Relaxed structures from a DFT study of an adlayer of CN on Al/Ir-terminated IrAl(110)

They can include metastable forms and reference structures, such as a clean host or a free molecule. Learned potentials proposed many of the starting structures, and made any amorphous part.

A slab (Al32C10Ir32N10), relaxed in rev-vdW-DF2 with the first 32 atoms held:
84
Lattice="10.4141 0 0 -3.4714 9.8185 0 0 0 22.5" pbc="T T F"
Ir 0.868 1.227 6
Al 3.471 1.227 6
Ir 6.075 1.227 6
Al 8.678 1.227 6
Al 0 3.682 6
Ir 2.603 3.682 6
Al 5.207 3.682 6
Ir 7.81 3.682 6
Ir -0.868 6.136 6
Al 1.736 6.136 6
Ir 4.339 6.136 6
Al 6.943 6.136 6
Al -1.736 8.591 6
Ir 0.868 8.591 6
Al 3.471 8.591 6
Ir 6.075 8.591 6
Al 0 0 8.126
Ir 2.603 0 8.126
Al 5.207 0 8.126
Ir 7.81 0 8.126
Ir -0.868 2.455 8.126
Al 1.736 2.455 8.126
Ir 4.339 2.455 8.126
Al 6.943 2.455 8.126
Al -1.736 4.909 8.126
Ir 0.868 4.909 8.126
Al 3.471 4.909 8.126
Ir 6.075 4.909 8.126
Ir -2.603 7.364 8.126
Al 0 7.364 8.126
Ir 2.603 7.364 8.126
Al 5.207 7.364 8.126
Al 8.684 1.235 10.22
Al -0.028 3.693 10.226
Al 5.207 3.681 10.235
Ir 7.789 3.703 10.204
Al 1.721 6.136 10.215
Ir 4.341 6.125 10.194
Ir -0.894 6.153 10.213
Ir 6.094 8.594 10.206
Ir 0.897 1.207 10.261
Al 3.48 1.221 10.263
Ir 6.064 1.234 10.262
Ir 2.618 3.655 10.258
Al 6.919 6.166 10.306
Al -1.725 8.584 10.255
Ir 0.864 8.607 10.266
Al 3.519 8.564 10.283
Ir 7.812 0.053 12.332
Ir -0.771 2.417 12.278
Ir 6.169 4.807 12.323
Ir 0.932 4.87 12.26
Ir 2.555 7.354 12.312
Ir 2.624 0.011 12.443
Ir 4.347 2.475 12.427
Al 3.565 5.041 12.368
Ir -2.444 7.294 12.371
Al 6.863 9.685 12.39
Al 1.714 2.483 12.48
Al 7.066 2.451 12.46
Al 1.834 9.772 12.482
Al 0.047 7.294 12.588
Al -1.72 4.906 12.815
C 1.46 0.614 13.98
C 5.505 2.044 14.008
C 9.073 3.118 14.034
C 3.301 3.241 13.981
C 0.441 5.591 14.048
C 0.262 9.338 14.044
C 5.756 5.19 14.169
C 3.011 7.139 14.173
C 7.477 7.541 14.218
C 4.707 9.552 14.197
N 8.642 3.917 14.801
N 0.901 0.849 14.99
N 6.171 1.962 14.975
N 2.85 3.599 15.009
N 0.112 6.24 14.979
N 0.864 9.231 15.051
N 5.542 5.511 15.291
N 3.387 7.063 15.296
N 7.095 7.634 15.338
N 4.924 9.218 15.316
Al 5.234 7.364 15.56

A slab (Al32C10Ir32N10), relaxed in rev-vdW-DF2 with the first 32 atoms held:
84
Lattice="10.4141 0 0 -3.4714 9.8185 0 0 0 22.5" pbc="T T F"
Ir 0.868 1.227 6
Al 3.471 1.227 6
Ir 6.075 1.227 6
Al 8.678 1.227 6
Al 0 3.682 6
Ir 2.603 3.682 6
Al 5.207 3.682 6
Ir 7.81 3.682 6
Ir -0.868 6.136 6
Al 1.736 6.136 6
Ir 4.339 6.136 6
Al 6.943 6.136 6
Al -1.736 8.591 6
Ir 0.868 8.591 6
Al 3.471 8.591 6
Ir 6.075 8.591 6
Al 0 0 8.126
Ir 2.603 0 8.126
Al 5.207 0 8.126
Ir 7.81 0 8.126
Ir -0.868 2.455 8.126
Al 1.736 2.455 8.126
Ir 4.339 2.455 8.126
Al 6.943 2.455 8.126
Al -1.736 4.909 8.126
Ir 0.868 4.909 8.126
Al 3.471 4.909 8.126
Ir 6.075 4.909 8.126
Ir -2.603 7.364 8.126
Al 0 7.364 8.126
Ir 2.603 7.364 8.126
Al 5.207 7.364 8.126
Al 8.673 1.22 10.22
Ir 7.791 3.679 10.206
Ir -0.87 6.148 10.194
Al 1.75 6.137 10.214
Ir 4.366 6.12 10.212
Al -1.735 8.592 10.235
Al 3.5 8.58 10.226
Ir 6.096 8.571 10.204
Ir 0.879 1.221 10.262
Al 3.462 1.234 10.263
Ir 6.046 1.248 10.262
Al -0.048 3.709 10.282
Ir 2.607 3.666 10.266
Al 5.197 3.689 10.255
Al 6.966 6.107 10.306
Ir 0.854 8.617 10.258
Ir 7.715 0.037 12.279
Ir 9.545 2.402 12.332
Ir 0.915 4.92 12.312
Ir 2.54 7.403 12.26
Ir 7.715 7.466 12.324
Ir 4.319 2.444 12.443
Al 7.022 2.587 12.39
Ir 5.915 4.98 12.372
Al -0.093 7.233 12.367
Ir -0.876 9.799 12.428
Al 10.291 0.004 12.458
Al 1.637 2.502 12.483
Al 1.758 9.79 12.479
Al 3.424 4.979 12.582
Al 5.191 7.366 12.822
C 1.437 0.412 14.009
C 5.482 1.841 13.98
C 3.21 2.938 14.044
C 3.03 6.683 14.049
C 0.17 9.032 13.981
C 4.813 9.156 14.035
C 9.178 2.721 14.196
C 6.407 4.732 14.219
C 0.461 5.134 14.173
C -2.286 7.083 14.169
N 5.244 8.358 14.803
N 0.773 0.496 14.977
N 6.04 1.606 14.991
N 3.357 6.04 14.985
N 0.621 8.674 15.009
N 2.61 3.047 15.052
N 8.961 3.056 15.315
N 6.789 4.64 15.339
N 0.083 5.21 15.296
N -2.072 6.763 15.292
Al 8.651 4.91 15.56

A slab (Al32C10Ir32N10), relaxed in rev-vdW-DF2 with the first 32 atoms held:
84
Lattice="10.4141 0 0 -3.4714 9.8185 0 0 0 22.5" pbc="T T F"
Ir 0.868 1.227 6
Al 3.471 1.227 6
Ir 6.075 1.227 6
Al 8.678 1.227 6
Al 0 3.682 6
Ir 2.603 3.682 6
Al 5.207 3.682 6
Ir 7.81 3.682 6
Ir -0.868 6.136 6
Al 1.736 6.136 6
Ir 4.339 6.136 6
Al 6.943 6.136 6
Al -1.736 8.591 6
Ir 0.868 8.591 6
Al 3.471 8.591 6
Ir 6.075 8.591 6
Al 0 0 8.126
Ir 2.603 0 8.126
Al 5.207 0 8.126
Ir 7.81 0 8.126
Ir -0.868 2.455 8.126
Al 1.736 2.455 8.126
Ir 4.339 2.455 8.126
Al 6.943 2.455 8.126
Al -1.736 4.909 8.126
Ir 0.868 4.909 8.126
Al 3.471 4.909 8.126
Ir 6.075 4.909 8.126
Ir -2.603 7.364 8.126
Al 0 7.364 8.126
Ir 2.603 7.364 8.126
Al 5.207 7.364 8.126
Al 8.682 1.232 10.222
Al -0.015 3.688 10.214
Al 5.207 3.681 10.239
Ir 7.786 3.701 10.204
Ir -0.893 6.148 10.209
Al 1.715 6.141 10.221
Ir 4.34 6.127 10.197
Ir 6.092 8.593 10.204
Ir 0.898 1.204 10.263
Al 3.483 1.22 10.263
Ir 6.068 1.238 10.264
Ir 2.623 3.657 10.254
Al 6.914 6.17 10.307
Al -1.718 8.581 10.259
Ir 0.864 8.605 10.26
Al 3.514 8.562 10.291
Ir 7.808 0.059 12.336
Ir -0.775 2.428 12.262
Ir 6.17 4.8 12.333
Ir 0.939 4.852 12.263
Ir 2.52 7.355 12.321
Ir 2.62 0.017 12.442
Ir 4.347 2.475 12.428
Al 3.565 5.046 12.369
Ir -2.426 7.299 12.369
Al 6.858 9.676 12.385
Al 1.717 2.481 12.483
Al 7.072 2.451 12.523
Al -1.696 4.871 12.533
Al 1.822 9.775 12.458
Al 0.038 7.29 12.822
C 1.437 0.633 13.967
C 5.48 2.012 14.018
C 9.04 3.098 14.04
C 3.312 3.251 13.984
C 0.428 5.519 14.055
C 0.239 9.34 14.059
C 5.784 5.175 14.185
C 3.017 7.118 14.168
C 7.489 7.539 14.213
C 4.708 9.542 14.198
N 0.055 6.278 14.885
N 0.885 0.862 14.983
N 6.114 1.901 15.004
N 2.866 3.616 15.012
N 8.658 3.681 14.993
N 0.801 9.213 15.086
N 5.575 5.494 15.309
N 3.406 7.034 15.287
N 7.108 7.633 15.334
N 4.926 9.197 15.313
Al 5.251 7.347 15.562

A slab (Al32C10Ir32N10), relaxed in rev-vdW-DF2 with the first 32 atoms held:
84
Lattice="10.4141 0 0 -3.4714 9.8185 0 0 0 22.5" pbc="T T F"
Ir 0.868 1.227 6
Al 3.471 1.227 6
Ir 6.075 1.227 6
Al 8.678 1.227 6
Al 0 3.682 6
Ir 2.603 3.682 6
Al 5.207 3.682 6
Ir 7.81 3.682 6
Ir -0.868 6.136 6
Al 1.736 6.136 6
Ir 4.339 6.136 6
Al 6.943 6.136 6
Al -1.736 8.591 6
Ir 0.868 8.591 6
Al 3.471 8.591 6
Ir 6.075 8.591 6
Al 0 0 8.126
Ir 2.603 0 8.126
Al 5.207 0 8.126
Ir 7.81 0 8.126
Ir -0.868 2.455 8.126
Al 1.736 2.455 8.126
Ir 4.339 2.455 8.126
Al 6.943 2.455 8.126
Al -1.736 4.909 8.126
Ir 0.868 4.909 8.126
Al 3.471 4.909 8.126
Ir 6.075 4.909 8.126
Ir -2.603 7.364 8.126
Al 0 7.364 8.126
Ir 2.603 7.364 8.126
Al 5.207 7.364 8.126
Ir 6.07 1.236 10.221
Al 8.684 1.23 10.232
Al -0.003 3.663 10.236
Ir 7.784 3.681 10.209
Ir 4.351 6.126 10.191
Al 6.94 6.148 10.207
Al 3.463 8.6 10.222
Ir 6.067 8.611 10.19
Ir 0.906 1.212 10.258
Al 3.491 1.219 10.266
Ir 2.588 3.69 10.251
Al 5.162 3.685 10.313
Ir -0.846 6.112 10.254
Al 1.778 6.111 10.293
Al -1.745 8.611 10.251
Ir 0.853 8.59 10.263
Ir -0.772 2.324 12.285
Ir 6.186 4.912 12.329
Ir -2.541 7.344 12.268
Al 5.183 7.279 12.308
Ir 2.582 7.428 12.319
Ir 4.448 9.728 12.275
Ir 4.489 2.314 12.395
Al 1.849 2.508 12.373
Ir 0.818 4.889 12.431
Al 8.621 4.854 12.4
Al 0.039 7.341 12.441
Ir -0.874 9.8 12.463
Al 6.984 2.442 12.591
Al 1.81 9.788 12.798
Al 6.852 9.784 12.976
C 7.072 0.095 14.047
C 1.781 0.962 14.027
C 8.692 2.618 13.986
C 1.825 4.39 14.009
C -0.378 5.375 13.983
C 7.261 7.94 14.045
C 3.13 6.98 14.124
C -0.118 8.844 14.07
C 6.018 5.179 14.215
C 4.412 2.65 14.288
N 7.783 2.735 14.74
N 6.183 0.136 14.831
N -1.046 5.47 14.949
N 6.789 8.679 14.85
N 1.456 1.445 15.053
N 2.234 4.329 15.114
N 0.164 8.3 15.075
N 3.466 6.604 15.2
N 4.418 2.963 15.436
N 5.832 5.287 15.388
Al 4.016 4.815 15.528

A slab (Al32C10Ir32N10), relaxed in rev-vdW-DF2 with the first 32 atoms held:
84
Lattice="10.4141 0 0 -3.4714 9.8185 0 0 0 22.5" pbc="T T F"
Ir 0.868 1.227 6
Al 3.471 1.227 6
Ir 6.075 1.227 6
Al 8.678 1.227 6
Al 0 3.682 6
Ir 2.603 3.682 6
Al 5.207 3.682 6
Ir 7.81 3.682 6
Ir -0.868 6.136 6
Al 1.736 6.136 6
Ir 4.339 6.136 6
Al 6.943 6.136 6
Al -1.736 8.591 6
Ir 0.868 8.591 6
Al 3.471 8.591 6
Ir 6.075 8.591 6
Al 0 0 8.126
Ir 2.603 0 8.126
Al 5.207 0 8.126
Ir 7.81 0 8.126
Ir -0.868 2.455 8.126
Al 1.736 2.455 8.126
Ir 4.339 2.455 8.126
Al 6.943 2.455 8.126
Al -1.736 4.909 8.126
Ir 0.868 4.909 8.126
Al 3.471 4.909 8.126
Ir 6.075 4.909 8.126
Ir -2.603 7.364 8.126
Al 0 7.364 8.126
Ir 2.603 7.364 8.126
Al 5.207 7.364 8.126
Ir 0.841 1.245 10.237
Al 3.463 1.222 10.234
Ir 6.072 1.236 10.206
Al 0.005 3.691 10.244
Ir 2.605 3.677 10.206
Ir 7.825 3.669 10.241
Ir -0.871 6.145 10.206
Al 6.934 6.132 10.234
Ir 4.312 6.154 10.237
Ir 0.882 8.578 10.241
Al 3.477 8.601 10.244
Ir 6.077 8.586 10.206
Al 8.702 1.196 10.303
Al 5.164 3.707 10.291
Al 1.759 6.105 10.303
Al -1.779 8.616 10.291
Al 1.777 2.467 12.3
Al 5.248 7.376 12.3
Ir 7.708 0.059 12.364
Ir 4.329 2.398 12.383
Al 6.881 2.438 12.421
Ir 9.523 2.515 12.418
Ir 6.114 4.858 12.355
Ir 0.765 4.968 12.364
Al -0.062 7.347 12.421
Ir 7.8 7.307 12.383
Ir 2.581 7.424 12.418
Ir -0.829 9.768 12.355
Al 5.179 0.093 12.472
Al -1.764 5.002 12.472
C 0.091 1.785 13.933
C 3.563 6.694 13.933
C 8.714 3.384 14.043
C 1.771 8.293 14.043
C 1.415 4.681 14.158
C 4.886 9.59 14.158
C 4.023 2.474 14.266
C 5.905 4.757 14.253
C 7.495 7.383 14.266
C -1.038 9.668 14.253
N 0.3 1.473 15.058
N 8.53 3.879 15.095
N 3.772 6.382 15.058
N 1.588 8.789 15.095
N 1.901 4.547 15.237
N 5.372 9.457 15.237
N 3.845 2.638 15.437
N 5.665 4.658 15.418
N 7.317 7.547 15.437
N -1.278 9.568 15.418
Al 3.777 4.529 15.48
Al -3.166 9.438 15.48

A slab (Al32C12Ir32N12), relaxed in rev-vdW-DF2 with the first 32 atoms held:
88
Lattice="10.4141 0 0 -3.4714 9.8185 0 0 0 22.5" pbc="T T F"
Ir 0.868 1.227 6
Al 3.471 1.227 6
Ir 6.075 1.227 6
Al 8.678 1.227 6
Al 0 3.682 6
Ir 2.603 3.682 6
Al 5.207 3.682 6
Ir 7.81 3.682 6
Ir -0.868 6.136 6
Al 1.736 6.136 6
Ir 4.339 6.136 6
Al 6.943 6.136 6
Al -1.736 8.591 6
Ir 0.868 8.591 6
Al 3.471 8.591 6
Ir 6.075 8.591 6
Al 0 0 8.126
Ir 2.603 0 8.126
Al 5.207 0 8.126
Ir 7.81 0 8.126
Ir -0.868 2.455 8.126
Al 1.736 2.455 8.126
Ir 4.339 2.455 8.126
Al 6.943 2.455 8.126
Al -1.736 4.909 8.126
Ir 0.868 4.909 8.126
Al 3.471 4.909 8.126
Ir 6.075 4.909 8.126
Ir -2.603 7.364 8.126
Al 0 7.364 8.126
Ir 2.603 7.364 8.126
Al 5.207 7.364 8.126
Al 3.472 1.227 10.202
Al 8.678 1.227 10.232
Al 0 3.682 10.232
Al 5.207 3.682 10.202
Al 1.736 6.136 10.232
Al 6.943 6.136 10.202
Al -1.735 8.591 10.202
Al 3.471 8.591 10.232
Ir 6.093 1.195 10.26
Ir 0.85 1.26 10.26
Ir 7.828 3.65 10.26
Ir 2.586 3.714 10.26
Ir -0.85 6.104 10.26
Ir 4.322 6.169 10.26
Ir 0.886 8.559 10.26
Ir 6.057 8.623 10.26
Ir 2.605 0 12.257
Ir 4.34 2.454 12.257
Ir 6.076 4.909 12.257
Ir -2.602 7.364 12.257
Ir 7.81 -0.001 12.372
Ir -0.868 2.454 12.372
Ir 0.867 4.909 12.372
Ir 2.603 7.363 12.372
Al 5.076 0.041 12.537
Al 1.87 2.413 12.536
Al 6.812 2.495 12.537
Al 3.606 4.867 12.535
Al 8.547 4.95 12.537
Al 5.341 7.322 12.536
Al -0.131 7.404 12.537
Al -3.337 9.777 12.535
C 6.63 0.279 13.963
C 0.316 2.172 13.96
C 8.365 2.735 13.962
C 2.052 4.627 13.959
C -0.314 5.189 13.963
C 3.788 7.082 13.96
C 1.422 7.644 13.962
C 5.524 9.536 13.96
C 4.341 2.452 14.238
C 6.076 4.908 14.238
C -2.602 7.362 14.238
C -0.866 9.816 14.238
N 5.943 0.203 14.918
N 1.009 2.248 14.912
N 7.676 2.659 14.916
N 2.744 4.702 14.911
N -1 5.113 14.918
N 4.479 7.158 14.912
N 0.735 7.567 14.918
N 6.215 9.612 14.912
N 4.34 2.45 15.409
N 6.074 4.907 15.409
N -2.603 7.36 15.409
N -0.867 9.814 15.409

A slab (Al32C12Ir32N12), relaxed in rev-vdW-DF2 with the first 32 atoms held:
88
Lattice="10.4141 0 0 -3.4714 9.8185 0 0 0 22.5" pbc="T T F"
Ir 0.868 1.227 6
Al 3.471 1.227 6
Ir 6.075 1.227 6
Al 8.678 1.227 6
Al 0 3.682 6
Ir 2.603 3.682 6
Al 5.207 3.682 6
Ir 7.81 3.682 6
Ir -0.868 6.136 6
Al 1.736 6.136 6
Ir 4.339 6.136 6
Al 6.943 6.136 6
Al -1.736 8.591 6
Ir 0.868 8.591 6
Al 3.471 8.591 6
Ir 6.075 8.591 6
Al 0 0 8.126
Ir 2.603 0 8.126
Al 5.207 0 8.126
Ir 7.81 0 8.126
Ir -0.868 2.455 8.126
Al 1.736 2.455 8.126
Ir 4.339 2.455 8.126
Al 6.943 2.455 8.126
Al -1.736 4.909 8.126
Ir 0.868 4.909 8.126
Al 3.471 4.909 8.126
Ir 6.075 4.909 8.126
Ir -2.603 7.364 8.126
Al 0 7.364 8.126
Ir 2.603 7.364 8.126
Al 5.207 7.364 8.126
Al 3.477 1.235 10.24
Al 8.668 1.212 10.196
Al -0.011 3.667 10.196
Al 5.213 3.69 10.24
Al 1.725 6.122 10.196
Al 6.948 6.144 10.24
Al -1.73 8.599 10.24
Al 3.461 8.576 10.196
Ir 0.899 1.21 10.259
Ir 6.047 1.251 10.259
Ir 2.635 3.664 10.259
Ir 7.783 3.706 10.259
Ir 4.371 6.119 10.259
Ir -0.895 6.16 10.259
Ir 0.84 8.615 10.259
Ir 6.106 8.573 10.259
Ir 9.502 2.392 12.242
Ir 0.823 4.846 12.242
Ir 2.559 7.301 12.242
Ir 4.295 9.756 12.242
Ir 2.636 0.046 12.38
Ir 4.372 2.5 12.38
Ir 6.108 4.955 12.38
Ir -2.571 7.41 12.38
Al 10.322 0.084 12.535
Al 7.052 2.396 12.535
Al 1.643 2.539 12.535
Al -1.626 4.85 12.534
Al 3.379 4.993 12.535
Al 0.11 7.305 12.535
Al 5.115 7.448 12.536
Al 1.845 9.76 12.533
C 1.815 0.963 13.965
C 5.51 2.03 13.965
C 3.55 3.418 13.965
C 7.246 4.485 13.965
C 5.286 5.872 13.965
C -1.433 6.939 13.965
C 7.022 8.327 13.965
C 0.303 9.394 13.965
C 9.35 2.177 14.208
C 0.671 4.631 14.208
C 2.407 7.086 14.208
C 4.143 9.541 14.208
N 1.607 1.556 14.964
N 6.135 2.031 14.966
N 3.343 4.011 14.964
N 7.871 4.486 14.966
N 5.079 6.465 14.964
N -0.807 6.941 14.966
N 6.815 8.919 14.965
N 0.927 9.395 14.967
N 9.229 2.006 15.36
N 0.55 4.461 15.36
N 2.286 6.916 15.36
N 4.022 9.37 15.36

A slab (Al32C13Ir32N13), relaxed in rev-vdW-DF2 with the first 32 atoms held:
90
Lattice="10.4141 0 0 -3.4714 9.8185 0 0 0 22.5" pbc="T T F"
Ir 0.868 1.227 6
Al 3.471 1.227 6
Ir 6.075 1.227 6
Al 8.678 1.227 6
Al 0 3.682 6
Ir 2.603 3.682 6
Al 5.207 3.682 6
Ir 7.81 3.682 6
Ir -0.868 6.136 6
Al 1.736 6.136 6
Ir 4.339 6.136 6
Al 6.943 6.136 6
Al -1.736 8.591 6
Ir 0.868 8.591 6
Al 3.471 8.591 6
Ir 6.075 8.591 6
Al 0 0 8.126
Ir 2.603 0 8.126
Al 5.207 0 8.126
Ir 7.81 0 8.126
Ir -0.868 2.455 8.126
Al 1.736 2.455 8.126
Ir 4.339 2.455 8.126
Al 6.943 2.455 8.126
Al -1.736 4.909 8.126
Ir 0.868 4.909 8.126
Al 3.471 4.909 8.126
Ir 6.075 4.909 8.126
Ir -2.603 7.364 8.126
Al 0 7.364 8.126
Ir 2.603 7.364 8.126
Al 5.207 7.364 8.126
Al 3.472 1.229 10.175
Al 8.679 1.226 10.224
Al -0.009 3.684 10.218
Ir 2.569 3.714 10.243
Al 5.197 3.66 10.194
Al 1.731 6.135 10.226
Al -1.717 8.61 10.19
Ir 0.901 8.561 10.241
Al 3.477 8.591 10.214
Ir 6.102 1.192 10.251
Ir 0.842 1.264 10.25
Ir 7.806 3.671 10.306
Ir -0.866 6.109 10.286
Al 6.945 6.135 10.309
Ir 4.336 6.151 10.273
Ir 6.088 8.606 10.293
Ir 2.645 0.058 12.238
Ir 4.301 2.395 12.24
Ir 7.811 0.01 12.38
Ir 9.537 2.449 12.37
Ir 5.835 4.67 12.41
Ir 0.863 4.899 12.387
Ir 2.582 7.367 12.38
Al 5.116 7.431 12.367
Ir -2.401 7.63 12.395
Al 5.105 0.039 12.512
Al 1.834 2.419 12.486
Al 6.82 2.414 12.52
Al 3.447 4.844 12.474
Al -1.713 4.869 12.456
Al -0.002 7.429 12.451
Al 0.131 0.07 12.577
N 6.386 6.586 13.381
C 7.359 5.815 13.507
C 6.643 0.382 13.978
C 0.295 2.067 13.964
C 8.382 2.82 13.976
C 2.021 4.533 13.997
C 3.688 7.009 14.028
C 1.423 7.728 13.994
C 5.489 9.428 13.976
C -0.228 5.212 14.055
C 2.714 0.1 14.211
C 4.188 2.344 14.21
C 5.658 4.413 14.379
C -2.034 7.737 14.356
N 6.072 0.348 15.008
N 0.85 2.104 15.004
N 7.855 2.779 15.028
N 2.584 4.554 15.03
N 6.111 9.417 14.976
N -0.675 5.153 15.138
N 4.185 7.027 15.091
N 0.912 7.716 15.054
N 2.739 0.132 15.385
N 4.123 2.304 15.383
N 5.772 4.603 15.531
N -2.112 7.504 15.504

A slab (Al32C13Ir32N13), relaxed in rev-vdW-DF2 with the first 32 atoms held:
90
Lattice="10.4141 0 0 -3.4714 9.8185 0 0 0 22.5" pbc="T T F"
Ir 0.868 1.227 6
Al 3.471 1.227 6
Ir 6.075 1.227 6
Al 8.678 1.227 6
Al 0 3.682 6
Ir 2.603 3.682 6
Al 5.207 3.682 6
Ir 7.81 3.682 6
Ir -0.868 6.136 6
Al 1.736 6.136 6
Ir 4.339 6.136 6
Al 6.943 6.136 6
Al -1.736 8.591 6
Ir 0.868 8.591 6
Al 3.471 8.591 6
Ir 6.075 8.591 6
Al 0 0 8.126
Ir 2.603 0 8.126
Al 5.207 0 8.126
Ir 7.81 0 8.126
Ir -0.868 2.455 8.126
Al 1.736 2.455 8.126
Ir 4.339 2.455 8.126
Al 6.943 2.455 8.126
Al -1.736 4.909 8.126
Ir 0.868 4.909 8.126
Al 3.471 4.909 8.126
Ir 6.075 4.909 8.126
Ir -2.603 7.364 8.126
Al 0 7.364 8.126
Ir 2.603 7.364 8.126
Al 5.207 7.364 8.126
Ir 0.836 1.241 10.223
Al 8.669 1.225 10.211
Al 0.031 3.679 10.226
Ir 2.6 3.688 10.213
Al 5.148 3.663 10.237
Ir -0.892 6.121 10.214
Al 1.771 6.122 10.23
Ir 4.35 6.154 10.248
Al -1.707 8.62 10.205
Ir 0.902 8.566 10.233
Al 3.481 8.581 10.228
Al 3.408 1.248 10.262
Ir 6.072 1.198 10.25
Ir 7.782 3.675 10.3
Al 6.93 6.107 10.309
Ir 6.093 8.597 10.29
Ir 9.535 2.478 12.311
Ir 0.979 4.888 12.265
Al 5.134 7.406 12.348
Ir -2.398 7.516 12.35
Ir -0.777 9.749 12.344
Ir 7.822 0.019 12.374
Al 0.187 0.087 12.422
Ir 4.222 2.367 12.374
Al 6.766 2.506 12.421
Al 0.048 7.33 12.393
Ir 2.611 7.347 12.415
Al 5.166 0.014 12.452
Ir 5.522 4.713 12.495
Al -1.521 4.918 12.524
C 7.234 5.618 13.313
N 6.4 6.555 13.431
Al 3.148 4.637 13.466
C 0.379 2.258 13.77
C 8.386 2.878 13.914
C 5.586 9.482 13.917
C 6.713 0.394 14.012
C 1.437 7.8 14.005
C 0.167 5.116 14.069
C 3.688 6.986 14.075
C 2.446 0.025 14.257
C 4.211 2.125 14.259
C -1.952 7.516 14.294
C 5.523 4.375 14.452
N 0.902 2.246 14.818
N 6.238 9.473 14.898
N 7.895 2.893 14.983
N 6.31 0.369 15.116
N -0.357 5.059 15.12
N 0.986 7.883 15.087
N 4.159 7.028 15.151
N 2.297 0.131 15.432
N 4.16 1.981 15.436
N 2.698 4.556 15.373
N -1.967 7.285 15.441
N 5.616 4.457 15.616
Al 2.37 1.909 15.9
C 2.45 3.876 16.289
